Relaxed surfaces of V3Ni10Si (C2/m)

Miller indices refer to the conventional cell with roughly a = 7.0 Å, b = 6.9 Å, c = 12.7 Å, beta = 98.3°. A slab's termination, or an adsorbate's site, needn't be the most stable one. Unless it was free, the lattice is the bulk crystal's, which may come from another functional.

A (001) slab (20 Ni, 2 Si and 6 V atoms), relaxed in RPBE:
28
Lattice="5.0346 0 0 -0.1934 5.0309 0 0 0 25.549" pbc="T T F"
Si 3.662 1.321 7.278
Ni 1.145 1.321 7.355
Ni 1.048 3.836 7.399
Ni 3.565 3.836 7.355
Ni 2.56 0.174 9.109
Ni 4.766 2.466 9.109
V 2.253 2.677 9.124
V -0.156 4.995 9.124
Ni 1.145 1.32 10.939
Ni 1.049 3.836 10.931
Ni 3.566 3.836 10.939
Ni 3.663 1.32 11.014
Ni 4.987 0.046 12.775
V 2.459 0.068 12.775
Ni 2.339 2.594 12.774
V 4.867 2.571 12.775
Ni 3.663 1.32 14.535
Ni 1.146 1.32 14.61
Ni 1.049 3.835 14.618
Ni 3.567 3.835 14.61
Ni 2.561 0.173 16.44
Ni 4.766 2.466 16.44
V 2.254 2.676 16.425
V -0.155 4.994 16.425
Ni 1.05 3.835 18.15
Ni 1.146 1.319 18.194
Ni 3.567 3.835 18.194
Si 3.664 1.319 18.271

A (001) slab with O added as an adsorbate (20 Ni, 1 O, 2 Si and 6 V atoms), relaxed in RPBE with the first 20 atoms held:
29
Lattice="5.0346 0 0 -0.1934 5.0309 0 0 0 25.549" pbc="T T F"
Si 3.662 1.321 6.028
Ni 1.145 1.321 6.105
Ni 1.048 3.836 6.149
Ni 3.565 3.836 6.105
Ni 2.56 0.174 7.859
Ni 4.766 2.466 7.859
V 2.253 2.677 7.874
V -0.156 4.995 7.874
Ni 1.145 1.32 9.689
Ni 1.049 3.836 9.681
Ni 3.566 3.836 9.689
Ni 3.663 1.32 9.764
Ni 4.987 0.046 11.525
V 2.459 0.068 11.525
Ni 2.339 2.594 11.524
V 4.867 2.571 11.525
Ni 3.663 1.32 13.285
Ni 1.146 1.32 13.36
Ni 1.049 3.835 13.368
Ni 3.567 3.835 13.36
Ni 2.604 0.222 15.241
Ni 4.719 2.421 15.241
V 2.215 2.713 15.164
V -0.14 4.98 15.153
Ni 0.966 3.915 16.89
Ni 1.143 1.4 17.002
Ni 3.486 3.834 17.002
Si 3.863 1.127 17.082
O 2.846 2.106 17.982

A (001) slab with O added as an adsorbate (20 Ni, 1 O, 2 Si and 6 V atoms), relaxed in RPBE with the first 20 atoms held:
29
Lattice="5.0346 0 0 -0.1934 5.0309 0 0 0 25.549" pbc="T T F"
Si 3.662 1.321 6.028
Ni 1.145 1.321 6.105
Ni 1.048 3.836 6.149
Ni 3.565 3.836 6.105
Ni 2.56 0.174 7.859
Ni 4.766 2.466 7.859
V 2.253 2.677 7.874
V -0.156 4.995 7.874
Ni 1.145 1.32 9.689
Ni 1.049 3.836 9.681
Ni 3.566 3.836 9.689
Ni 3.663 1.32 9.764
Ni 4.987 0.046 11.525
V 2.459 0.068 11.525
Ni 2.339 2.594 11.524
V 4.867 2.571 11.525
Ni 3.663 1.32 13.285
Ni 1.146 1.32 13.36
Ni 1.049 3.835 13.368
Ni 3.567 3.835 13.36
V 5.021 0.058 15.145
Ni 4.81 2.528 15.139
Ni 2.438 0.078 15.185
V 2.354 2.594 15.169
Ni 3.58 4.189 16.942
Ni 1.018 3.738 16.957
Ni 1.653 1.319 17.107
Si 4.014 1.587 17.11
O 0.176 2.287 18.113

A (001) slab with CO added as an adsorbate (1 C, 20 Ni, 1 O, 2 Si and 6 V atoms), relaxed in RPBE with the first 20 atoms held:
30
Lattice="5.0346 0 0 -0.1934 5.0309 0 0 0 25.549" pbc="T T F"
Si 3.662 1.321 6.028
Ni 1.145 1.321 6.105
Ni 1.048 3.836 6.149
Ni 3.565 3.836 6.105
Ni 2.56 0.174 7.859
Ni 4.766 2.466 7.859
V 2.253 2.677 7.874
V -0.156 4.995 7.874
Ni 1.145 1.32 9.689
Ni 1.049 3.836 9.681
Ni 3.566 3.836 9.689
Ni 3.663 1.32 9.764
Ni 4.987 0.046 11.525
V 2.459 0.068 11.525
Ni 2.339 2.594 11.524
V 4.867 2.571 11.525
Ni 3.663 1.32 13.285
Ni 1.146 1.32 13.36
Ni 1.049 3.835 13.368
Ni 3.567 3.835 13.36
V 2.275 2.655 15.137
V -0.177 5.015 15.137
Ni 2.511 0.122 15.213
Ni 4.816 2.518 15.215
Ni 1.144 1.318 16.942
Ni 3.564 3.834 16.942
Si 3.662 1.32 16.953
Ni 1.048 3.834 17.076
C 1.06 3.858 18.854
O 1.07 3.876 20.012
